Relaxed surfaces of Ag3Ge3Sn2P6 (I-43m)

Miller indices refer to the conventional cell with roughly a = 10.4 Å. A slab's termination, or an adsorbate's site, needn't be the most stable one. Unless it was free, the lattice is the bulk crystal's, which may come from another functional.

A (110) slab (12 Ag, 12 Ge, 24 P and 8 Sn atoms), relaxed in r2SCAN+rVV10 with the first 23 atoms held:
56
Lattice="9.0848 0 0 -3.0283 8.5652 0 0 0 27.797" pbc="T T F"
P 3.723 2.183 10.981
P 0.817 4.237 10.981
Sn 4.273 6.044 11.568
Ge 7.571 1.071 12.763
P 0.817 1.156 12.76
P 6.756 3.255 12.838
Ge -1.514 7.495 12.763
P 0.817 7.455 12.838
Ag 4.203 3.452 13.179
Ag 1.854 5.113 13.179
Sn 4.273 0.761 14.618
Ag 1.854 2.622 14.618
Sn -0.707 4.283 14.618
Ag 4.203 5.944 14.618
P 6.756 6.337 14.618
P 3.723 8.482 14.618
Ag 4.203 3.452 16.056
Ag 1.854 5.113 16.056
P 6.756 3.255 16.397
P 0.817 7.455 16.397
Ge 7.571 1.071 16.472
P 0.817 1.156 16.475
Ge -1.514 7.495 16.472
P 4.016 2.166 6.967
P 0.703 4.508 6.967
Sn 5.574 0.119 7.283
Sn -1.746 5.295 7.283
Ag 1.527 2.159 7.48
Ag 4.966 7.022 7.701
Ag 8.032 1.056 8.73
Ag -1.682 7.925 8.73
P 6.86 3.288 8.93
P 0.813 7.564 8.93
Ge 4.529 3.126 8.964
Ge 1.437 5.312 8.964
P 3.772 5.335 9.097
Sn 1.265 1.789 10.293
Ge 4.527 0.006 10.906
Ge -1.503 4.271 10.906
P 6.763 6.457 10.851
P 3.834 8.528 10.851
Sn 4.169 5.897 17.777
P 3.814 2.203 18.256
P 0.806 4.33 18.256
P 6.667 6.396 18.308
P 3.808 8.418 18.308
Ge 7.558 4.252 18.382
Ge 1.489 8.543 18.382
Sn 1.315 1.859 18.965
Ag 7.789 1.307 19.982
Ag -1.364 7.779 19.982
Ge 4.662 3.235 20.183
Ge 1.496 5.474 20.183
P 3.805 5.382 20.345
P 6.945 3.524 20.488
P 1.008 7.723 20.488

A (110) slab (12 Ag, 12 Ge, 24 P and 8 Sn atoms), relaxed in r2SCAN+rVV10:
56
Lattice="9.0848 0 0 -3.0283 8.5652 0 0 0 29.3797" pbc="T T F"
P 3.711 8.268 7.394
Ge 4.543 0.432 7.657
P 6.713 5.427 7.725
Sn 4.12 5.739 8.007
P 0.942 1.078 8.719
Ge 7.721 1.219 8.89
P 6.647 3.572 9.087
P 0.745 7.273 9.076
Ge -1.614 7.356 9.089
Ag 4.21 3.443 9.804
Ag 1.905 5.154 9.781
Sn 4.291 0.725 10.794
Ag 1.733 2.413 10.818
P 6.84 0.123 10.852
Sn -0.735 4.323 10.902
Ag 4.244 6.11 11.134
P 6.77 6.385 11.083
Ag 4.206 3.547 12.547
Ag 1.857 5.161 12.552
P 0.845 7.544 12.714
Ge 7.572 1.147 12.795
P 6.8 3.332 12.764
P 0.82 1.221 12.87
Ge -1.481 7.573 12.851
Sn 4.31 6.145 14.024
P 3.75 2.241 14.617
P 6.872 0.031 14.713
Ge 4.557 0.066 14.665
Ge -1.499 4.349 14.715
P 0.816 4.314 14.667
P -2.306 6.524 14.763
Sn 1.281 1.863 15.356
Ge 4.575 3.29 16.528
P 3.849 5.504 16.509
Ge 1.515 5.429 16.585
P 0.743 7.614 16.616
P 6.901 3.261 16.666
Ag 7.913 0.878 16.828
Ag -1.851 7.829 16.833
Ag 1.216 1.828 18.245
P 3.742 2.103 18.297
Sn 5.322 0.04 18.477
P 0.783 4.406 18.528
Sn -1.766 5.007 18.586
Ag 4.761 6.696 18.562
Ag 7.962 0.871 19.599
Ag -1.846 7.726 19.576
P 6.801 2.99 20.304
Ge 4.443 3.073 20.291
P 0.59 7.855 20.293
Ge 1.665 5.502 20.489
P 3.971 5.361 20.66
Sn 1.091 1.456 21.372
P 3.685 1.144 21.655
Ge -1.514 4.715 21.722
P 0.683 3.986 21.986

A (100) slab (12 Ag, 12 Ge, 24 P and 8 Sn atoms), relaxed in r2SCAN+rVV10 with the first 24 atoms held:
56
Lattice="10.4902 0 0 0 10.4902 0 0 0 24.2715" pbc="T T F"
Ge 2.623 0 10.411
Ge 7.868 0 10.411
Ge 0 2.623 10.411
Ag 5.245 3.211 10.411
Ag 3.211 5.245 10.411
Ag 7.279 5.245 10.411
Ag 5.245 7.279 10.411
Ge 0 7.868 10.411
P 3.932 1.415 11.724
P 1.415 3.932 11.724
P 9.075 6.559 11.724
P 6.559 9.075 11.724
P 9.177 1.313 11.826
P 1.313 9.177 11.826
Ag 5.245 5.245 12.445
Sn 7.402 3.088 12.568
Sn 3.088 7.402 12.568
Ge 5.245 0 13.033
Ge 0 5.245 13.033
Sn 2.157 2.157 13.499
Sn 8.334 8.334 13.499
Ag 0 0 13.622
P 3.932 3.932 14.241
P 6.559 6.559 14.241
Sn 8.42 2.071 7.411
Sn 1.955 8.535 7.508
Ge 5.118 0.157 7.555
Ge 10.332 5.373 7.555
Ag 10.433 0.057 7.927
Sn 3.82 2.649 8.004
Sn 7.84 6.671 8.003
Ag 5.28 5.21 8.508
P 1.546 1.534 8.976
P 1.347 6.536 9.046
P 8.956 8.944 8.976
P 3.954 9.143 9.046
P 6.541 1.399 9.055
P 9.091 3.95 9.056
P 6.58 1.369 14.466
P 9.122 3.911 14.466
P 1.359 6.581 14.477
P 3.909 9.132 14.477
Ag 2.042 0.047 15.536
Ag 0.041 2.043 15.526
Ag 10.443 8.448 15.536
Ag 8.448 10.449 15.526
Ge 5.069 2.713 15.769
Ge 2.711 5.07 15.768
Ge 7.777 5.422 15.769
Ge 5.42 7.779 15.768
P 3.269 1.76 17.037
P 1.763 3.261 17.023
P 8.73 7.222 17.037
P 7.229 8.727 17.024
P 6.045 4.445 17.159
P 4.446 6.044 17.159

A (211) slab (18 Ag, 18 Ge, 36 P and 12 Sn atoms), relaxed in r2SCAN+rVV10 with the first 28 atoms held:
84
Lattice="9.0848 0 0 0 14.8354 0 0 0 26.7426" pbc="T T F"
Ag 4.203 7.418 11.483
Sn 4.273 4.368 11.583
Sn 4.273 10.468 11.583
P 6.756 7.418 11.876
P 6.751 3.637 12.005
P 6.751 11.199 12.005
Ag 4.882 0 12.443
P 0.817 5.638 12.994
Ge 7.571 5.563 13.034
P 0.817 9.197 12.994
Ge 7.571 9.272 13.034
P 0.699 1.779 13.077
P 0.699 13.056 13.077
Ag 7.231 1.438 13.274
Ag 7.231 13.397 13.274
P 3.723 7.418 14.021
Sn 2.321 0 14.104
P 3.845 3.637 14.059
Ge 1.514 3.709 14.104
Ge 1.514 11.127 14.104
P 3.845 11.199 14.059
Ag 4.882 1.438 14.935
Sn 1.245 7.418 14.865
Ag 4.882 13.397 14.935
Ge 4.542 5.563 15.175
Ge 4.542 9.272 15.175
P 6.874 5.56 15.26
P 6.874 9.275 15.26
P 4.018 0 7.31
Sn 1.611 2.774 7.455
P 3.91 3.812 7.512
P 3.91 11.024 7.512
Sn 1.611 12.062 7.455
Ag 1.633 0 7.733
P 6.972 5.532 8.462
P 6.972 9.304 8.462
Ge 4.559 1.882 8.628
Ag 2.388 7.418 8.582
Ge 4.559 12.954 8.628
P 6.897 1.788 8.725
P 6.897 13.048 8.725
Ag 4.528 5.699 9.085
Ag 4.528 9.136 9.085
P 0.808 3.78 9.736
Sn 8.166 7.418 9.657
P 0.808 11.056 9.736
Ge 7.545 3.754 9.779
Ge 7.545 11.082 9.779
P 0.598 0 9.924
Sn 7.173 0 10.563
Ag 1.84 5.882 10.72
Ag 1.84 8.953 10.72
Ge 1.539 1.897 10.912
P 3.858 1.856 10.923
Ge 1.539 12.938 10.912
P 3.858 12.98 10.923
Ag 7.265 0 15.791
Sn 7.241 3.031 15.928
Sn 7.241 11.804 15.928
P 0.71 0 16.058
P 0.642 3.693 16.315
P 0.642 11.142 16.315
Ag 8.071 7.418 16.407
Ge 1.544 1.758 17.294
P 3.851 1.826 17.287
Ag 1.311 5.948 17.311
Ag 1.311 8.888 17.311
P 3.851 13.009 17.287
Ge 1.544 13.078 17.294
P 3.831 5.561 17.408
P 3.831 9.275 17.408
P 6.585 0 18.267
P 6.791 3.657 18.401
P 6.791 11.179 18.401
Ag 7.645 5.979 18.637
Ag 7.645 8.856 18.637
Sn 5.116 7.418 18.695
Ge 4.377 3.646 18.773
Ge 4.377 11.19 18.773
Sn 4.122 0 19.167
Ge 7.568 1.706 19.424
Ge 7.568 13.129 19.424
P 0.801 1.128 19.487
P 0.801 13.708 19.487

A (111) slab (24 Ag, 24 Ge, 48 P and 16 Sn atoms), relaxed in r2SCAN+rVV10 with the first 56 atoms held:
112
Lattice="14.8354 0 0 7.4177 12.8479 0 0 0 25.1115" pbc="T T F"
P 5.638 3.255 10.233
P 9.197 3.255 10.233
P 7.418 6.337 10.233
P 11.199 6.466 10.228
P 18.472 6.466 10.228
P 14.835 12.765 10.228
P 13.056 3.172 10.351
P 16.615 3.172 10.351
P 9.275 9.721 10.351
P 20.396 9.721 10.351
P 11.054 12.803 10.351
P 18.616 12.803 10.351
Ag 13.397 7.735 10.708
Ag 16.274 7.735 10.708
Ag 14.835 10.226 10.708
Sn 14.835 5.043 10.779
Sn 11.785 10.326 10.779
Sn 17.885 10.326 10.779
Ge 5.563 1.071 11.048
Ge 9.272 1.071 11.048
Ge 3.709 4.283 11.048
Ge 11.127 4.283 11.048
Ge 5.563 7.495 11.048
Ge 9.272 7.495 11.048
Ag 1.438 0.83 11.388
Ag 13.397 0.83 11.388
Ag 7.418 11.187 11.388
Sn 7.418 4.283 11.855
P 14.835 4.199 13.257
P 13.056 7.538 13.261
P 16.615 7.538 13.261
P 14.835 10.62 13.261
P 11.054 10.748 13.257
P 18.616 10.748 13.257
P 5.56 1.156 13.379
P 9.275 1.156 13.379
P 3.781 4.237 13.379
P 11.054 4.237 13.379
P 5.638 7.455 13.379
P 9.197 7.455 13.379
Ag 14.835 1.661 13.737
Ag 8.856 12.017 13.737
Ag 20.815 12.017 13.737
Sn 3.05 1.761 13.807
Sn 11.785 1.761 13.807
Sn 7.418 9.326 13.807
Ge 12.981 5.353 14.076
Ge 16.69 5.353 14.076
Ge 11.127 8.565 14.076
Ge 18.544 8.565 14.076
Ge 12.981 11.777 14.076
Ge 16.69 11.777 14.076
Ag 7.418 2.622 14.416
Ag 5.979 5.113 14.416
Ag 8.856 5.113 14.416
Sn 14.835 8.565 14.883
P 14.835 2.08 7.234
P 3.805 2.197 7.182
P 11.031 2.197 7.182
P 12.99 5.408 7.162
P 16.681 5.408 7.162
P 7.418 8.455 7.182
P 11.178 8.545 7.162
P 18.493 8.545 7.162
P 13.024 11.742 7.162
P 16.647 11.742 7.162
P 9.219 11.808 7.234
P 20.452 11.808 7.234
Sn 7.418 0.669 7.709
Ag 5.933 3.425 7.744
Ag 8.903 3.425 7.744
Ag 7.418 5.997 7.744
Sn 4.288 6.089 7.709
Sn 10.547 6.089 7.709
Ge 3.76 0.006 7.977
Ge 11.076 0.006 7.977
Ge 1.885 3.253 7.977
Ge 12.95 3.253 7.977
Ge 5.543 9.589 7.977
Ge 9.292 9.589 7.977
Ag 14.835 6.75 8.371
Ag 13.263 9.473 8.371
Ag 16.408 9.473 8.371
Sn 0 0 8.738
P 3.682 2.126 16.306
P 11.153 2.126 16.306
P 14.835 2.164 16.264
P 7.418 8.596 16.306
P 9.291 11.766 16.264
P 20.379 11.766 16.264
P 12.825 5.317 16.423
P 16.846 5.317 16.423
P 11.017 8.448 16.423
P 18.654 8.448 16.423
P 13.028 11.931 16.423
P 16.643 11.931 16.423
Ag 5.879 3.394 16.608
Ag 8.957 3.394 16.608
Ag 7.418 6.06 16.608
Sn 7.418 0.894 16.824
Sn 4.483 5.977 16.824
Sn 10.352 5.977 16.824
Ag 14.835 6.662 16.867
Ag 13.187 9.517 16.867
Ag 16.484 9.517 16.867
Ge 3.637 0.018 17.361
Ge 11.199 0.018 17.361
Ge 1.834 3.141 17.361
Ge 13.002 3.141 17.361
Ge 5.615 9.689 17.361
Ge 9.221 9.689 17.361
Sn 0 0 17.819

A (321) slab (24 Ag, 24 Ge, 48 P and 16 Sn atoms), relaxed in r2SCAN+rVV10 with the first 50 atoms held:
112
Lattice="9.0848 0 0 -3.0283 22.6615 0 0 0 27.9598" pbc="T T F"
Ag 1.854 4.905 11.72
P 0.817 10.054 11.819
P 6.874 15.716 11.824
Ge 7.571 10.117 11.877
Ge 4.542 15.782 11.877
Sn 4.273 3.147 12.329
Ag 1.854 7.73 12.264
Ag 1.854 21.357 12.349
P 0.694 13.775 12.496
P 6.751 2.349 12.605
P -2.329 19.49 12.635
Ag 4.203 6.161 12.807
Ag 4.203 19.787 12.893
P 6.756 6.086 13.194
P 0.817 17.48 13.248
P 0.699 0.323 13.307
Ge 1.514 11.735 13.279
Sn -1.783 13.615 13.325
Ge -1.514 17.401 13.279
P 3.845 11.716 13.362
Ag 4.203 22.612 13.436
Sn 4.273 9.137 13.482
Ge 7.571 4.047 13.98
P 0.817 4.128 13.955
P 6.751 9.775 14.034
Ge 1.514 15.377 13.98
Sn -0.707 21.043 13.98
P 3.845 15.364 14.064
Ag 1.854 19.473 14.524
P 3.845 1.961 14.623
P 0.817 7.622 14.627
Ge 1.514 2.023 14.681
Ge 7.571 7.689 14.681
Sn 4.273 17.715 15.133
Ag 1.854 22.298 15.067
Ag 4.882 13.263 15.152
P 3.723 5.681 15.3
P 0.699 11.396 15.439
P 6.751 16.917 15.409
Ag 4.203 20.729 15.611
Ag 7.231 11.694 15.696
P -2.329 20.655 15.997
Ge 4.542 3.642 16.083
Sn 1.245 5.522 16.129
Ge 1.514 9.307 16.083
P 3.845 9.387 16.052
P 0.699 14.891 16.111
P 6.874 3.623 16.166
Ag -1.854 14.519 16.24
Sn 7.302 1.044 16.285
P 1.091 22.453 7.351
Sn 1.558 2.494 7.949
Ag -1.23 22.321 7.888
P 3.893 3.472 8.294
P 3.918 20.222 8.359
Ge 1.724 20.684 8.646
P -2.206 18.442 8.672
Ge 4.536 17.962 8.882
Ge 4.603 1.435 9.014
P 6.92 1.254 9.06
P 7.035 4.997 9.581
P 3.891 10.489 9.695
Sn 1.591 11.546 9.759
Ag -1.193 16.535 9.782
P -2.433 21.886 9.891
Ag 4.574 4.988 10.208
P 4.084 14.25 10.175
P 6.99 8.534 10.327
P 0.834 2.972 10.445
Ag 1.661 14.374 10.351
Ge -1.585 19.774 10.412
Ge 7.582 2.967 10.47
Sn 4.146 21.778 10.482
P 0.768 19.826 10.557
Sn 1.399 17.26 10.692
Ag 4.518 8.303 10.84
Sn -0.719 6.524 11.139
Ge 4.591 12.154 11.112
P 3.849 0.83 11.217
Ge 1.526 0.893 11.212
P 6.925 12.227 11.176
P 3.864 17.905 11.2
P 0.851 18.631 16.741
P 0.7 1.632 16.834
Ge -1.466 18.596 16.769
Ge 4.515 7.296 16.859
P 6.848 7.42 16.873
Ag 4.855 11.421 17.149
Sn 2.121 12.86 17.064
P 0.856 22.222 17.439
P 3.616 16.519 17.49
Ge -1.455 22.23 17.506
Ag 4.661 14.283 17.581
Ag 8.063 5.461 17.769
Sn 7.414 9.791 17.805
Ge 1.233 16.518 17.8
Ag 1.4 3.678 18.179
P 3.757 20.196 18.16
P 3.873 3.248 18.307
P 0.794 9.245 18.279
Ge 4.803 18.181 18.443
Ag 1.545 6.859 18.592
P 6.671 1.099 18.869
P -2.117 17.702 18.866
Sn 1.17 20.066 18.909
Sn 5.563 5.066 19.13
P 4.003 7.063 19.086
Ag 7.798 3.205 19.198
Ge 4.308 1.056 19.26
Ge 4.83 21.878 19.254
Ag -1.619 19.87 19.79
P -2.09 22.236 19.783

A (321) slab (24 Ag, 24 Ge, 48 P and 16 Sn atoms), relaxed in r2SCAN+rVV10 with the first 50 atoms held:
112
Lattice="9.0848 0 0 -3.0283 22.6615 0 0 0 27.9598" pbc="T T F"
Ag 1.854 4.905 11.72
P 0.817 10.054 11.819
P 6.874 15.716 11.824
Ge 7.571 10.117 11.877
Ge 4.542 15.782 11.877
Sn 4.273 3.147 12.329
Ag 1.854 7.73 12.264
Ag 1.854 21.357 12.349
P 0.694 13.775 12.496
P 6.751 2.349 12.605
P -2.329 19.49 12.635
Ag 4.203 6.161 12.807
Ag 4.203 19.787 12.893
P 6.756 6.086 13.194
P 0.817 17.48 13.248
P 0.699 0.323 13.307
Ge 1.514 11.735 13.279
Sn -1.783 13.615 13.325
Ge -1.514 17.401 13.279
P 3.845 11.716 13.362
Ag 4.203 22.612 13.436
Sn 4.273 9.137 13.482
Ge 7.571 4.047 13.98
P 0.817 4.128 13.955
P 6.751 9.775 14.034
Ge 1.514 15.377 13.98
Sn -0.707 21.043 13.98
P 3.845 15.364 14.064
Ag 1.854 19.473 14.524
P 3.845 1.961 14.623
P 0.817 7.622 14.627
Ge 1.514 2.023 14.681
Ge 7.571 7.689 14.681
Sn 4.273 17.715 15.133
Ag 1.854 22.298 15.067
Ag 4.882 13.263 15.152
P 3.723 5.681 15.3
P 0.699 11.396 15.439
P 6.751 16.917 15.409
Ag 4.203 20.729 15.611
Ag 7.231 11.694 15.696
P -2.329 20.655 15.997
Ge 4.542 3.642 16.083
Sn 1.245 5.522 16.129
Ge 1.514 9.307 16.083
P 3.845 9.387 16.052
P 0.699 14.891 16.111
P 6.874 3.623 16.166
Ag -1.854 14.519 16.24
Sn 7.302 1.044 16.285
P 1.092 22.456 7.345
Ag -1.228 22.327 7.887
Sn 1.569 2.501 7.952
P 3.907 3.476 8.285
P 3.905 20.229 8.343
Ge 1.71 20.683 8.641
P -2.203 18.444 8.668
Ge 4.549 18.004 8.913
P 6.923 1.256 9.048
Ge 4.605 1.436 9.011
P 7.033 4.999 9.579
P 3.898 10.492 9.689
Sn 1.59 11.539 9.757
Ag -1.2 16.533 9.779
P -2.439 21.886 9.885
Ag 4.569 4.992 10.207
P 4.078 14.248 10.178
P 6.995 8.539 10.317
Ag 1.654 14.372 10.349
P 0.834 2.971 10.443
Ge -1.589 19.779 10.415
Ge 7.58 2.965 10.467
Sn 4.139 21.788 10.481
P 0.764 19.826 10.558
Sn 1.387 17.257 10.689
Ag 4.524 8.3 10.835
Sn -0.722 6.528 11.139
Ge 4.592 12.156 11.117
P 3.85 0.831 11.211
Ge 1.526 0.891 11.212
P 6.927 12.228 11.176
P 3.852 17.903 11.205
P 0.85 18.631 16.741
P 0.697 1.64 16.83
Ge -1.467 18.597 16.769
Ge 4.511 7.29 16.864
P 6.844 7.409 16.872
Ag 4.859 11.419 17.149
Sn 2.129 12.857 17.059
P 0.855 22.227 17.438
P 3.615 16.522 17.487
Ge -1.458 22.24 17.5
Ag 4.663 14.286 17.581
Ag 8.046 5.446 17.768
Sn 7.413 9.78 17.797
Ge 1.231 16.519 17.805
Ag 1.372 3.696 18.203
P 3.755 20.197 18.159
P 3.857 3.26 18.297
P 0.794 9.247 18.279
Ge 4.799 18.182 18.449
Ag 1.529 6.848 18.594
P 6.673 1.119 18.869
P -2.119 17.7 18.865
Sn 1.166 20.072 18.908
P 3.988 7.072 19.083
Ge 4.306 1.075 19.249
Sn 5.532 5.054 19.22
Ge 4.831 21.893 19.231
Ag 7.79 3.227 19.252
Ag -1.627 19.871 19.783
P -2.092 22.236 19.779

A (411) slab (30 Ag, 30 Ge, 60 P and 20 Sn atoms), relaxed in r2SCAN+rVV10 with the first 86 atoms held:
140
Lattice="14.8354 0 0 -7.4177 15.7354 0 0 0 30.3448" pbc="T T F"
Ge -3.709 9.616 11.464
Ge 3.709 9.616 11.464
P -5.56 13.515 11.562
P 5.56 13.515 11.562
Sn 0 8.84 11.683
P 7.418 7.468 11.984
Ge 5.563 3.497 12.082
Ge 9.272 3.497 12.082
P 3.637 7.36 12.055
P 11.199 7.36 12.055
Sn 7.418 10.082 12.122
Ag 0 13.309 12.145
Ag -1.438 3.889 12.22
Ag 1.438 3.889 12.22
Sn -3.05 13.268 12.261
Sn 3.05 13.268 12.261
P 5.638 1.243 12.678
P 9.197 1.243 12.678
P 1.779 1.379 12.726
P 13.056 1.379 12.726
Ag -1.438 6.601 13.179
Ag 1.438 6.601 13.179
P 0 10.959 13.219
Ge 5.563 6.993 13.318
Ge 9.272 6.993 13.318
P -3.781 10.999 13.341
P 3.781 10.999 13.341
Ag 7.418 12.917 13.254
Ge 3.709 0.874 13.936
Ge 11.127 0.874 13.936
P 5.56 4.773 14.034
P 9.275 4.773 14.034
Sn 0 0.098 14.156
P -3.781 14.354 14.527
P 3.781 14.354 14.527
P 0 14.462 14.457
Sn 7.418 1.34 14.595
Ag 0 4.567 14.618
Ge -1.854 10.49 14.554
Ge 1.854 10.49 14.554
Sn 3.05 4.526 14.733
Sn 11.785 4.526 14.733
Ag 5.979 10.882 14.693
Ag 8.856 10.882 14.693
P -1.779 8.236 15.15
P 1.779 8.236 15.15
P 5.638 8.372 15.198
P 9.197 8.372 15.198
P 0 2.217 15.691
Ag 7.418 4.175 15.727
Ag -5.979 13.595 15.652
Ag 5.979 13.595 15.652
P 3.781 2.257 15.814
P 11.054 2.257 15.814
Ge -1.854 13.987 15.791
Ge 1.854 13.987 15.791
Ge -3.709 7.868 16.409
Ge 3.709 7.868 16.409
P -1.857 11.767 16.507
P 1.857 11.767 16.507
Sn 7.418 7.091 16.628
P 0 5.72 16.93
Ge 1.854 1.748 17.027
Ge 12.981 1.748 17.027
P 3.781 5.612 17
P 11.054 5.612 17
Sn 0 8.334 17.068
Ag 7.418 11.561 17.09
Ag 5.979 2.141 17.165
Ag 8.856 2.141 17.165
Sn -4.368 11.52 17.206
Sn 4.368 11.52 17.206
P -5.638 15.23 17.623
P 5.638 15.23 17.623
P -1.779 15.366 17.671
P 1.779 15.366 17.671
Ag 5.979 4.853 18.124
Ag 8.856 4.853 18.124
P 7.418 9.211 18.164
Ag 0 11.168 18.2
Ge -1.854 5.245 18.263
Ge 1.854 5.245 18.263
P -3.637 9.251 18.286
P 3.637 9.251 18.286
Ge -3.709 14.861 18.881
Ge 3.709 14.861 18.881
Sn -4.833 14.93 7.141
Sn 4.833 14.93 7.141
P 7.418 12.364 8.122
Ag 7.418 14.735 8.314
P -3.609 13.284 8.709
P 3.609 13.284 8.709
P -3.651 15.445 9.374
P 3.651 15.445 9.374
Ge -5.586 12.261 9.615
Ge 5.586 12.261 9.615
P 0 0.957 9.67
Ag -1.527 12.203 10.041
Ag 1.527 12.203 10.041
Ag 7.418 5.899 10.148
Sn 4.618 5.96 10.057
Sn 10.218 5.96 10.057
P -1.85 9.728 10.113
P 1.85 9.728 10.113
P 5.613 9.995 10.208
P 9.222 9.995 10.208
P 7.418 3.524 10.634
P 3.612 3.787 10.828
P 11.223 3.787 10.828
Ag -1.487 15.256 10.831
Ag 1.487 15.256 10.831
Ge -5.586 15.72 10.802
Ge 5.586 15.72 10.802
P 2.254 3.034 18.976
P 12.581 3.034 18.976
Sn 0 14.34 19.301
Ge 5.552 8.71 19.51
Ge 9.284 8.71 19.51
Ag -1.418 9 19.473
Ag 1.418 9 19.473
P -3.766 12.635 19.521
P 3.766 12.635 19.521
P 7.418 12.531 19.553
Sn 7.418 15.251 19.566
Ag 0 2.666 19.742
P 5.582 6.443 20.109
P 9.253 6.443 20.109
P -1.82 6.573 20.195
P 1.82 6.573 20.195
Ag -1.497 11.951 20.209
Ag 1.497 11.951 20.209
Ge -5.553 12.209 21.018
Ge 5.553 12.209 21.018
Sn 0 5.044 21.346
P 5.101 9.849 21.471
P 9.734 9.849 21.471
Ge 3.728 6.799 21.576
Ge 11.108 6.799 21.576
Sn 7.418 6.838 21.96
Ag 7.418 9.646 22.045
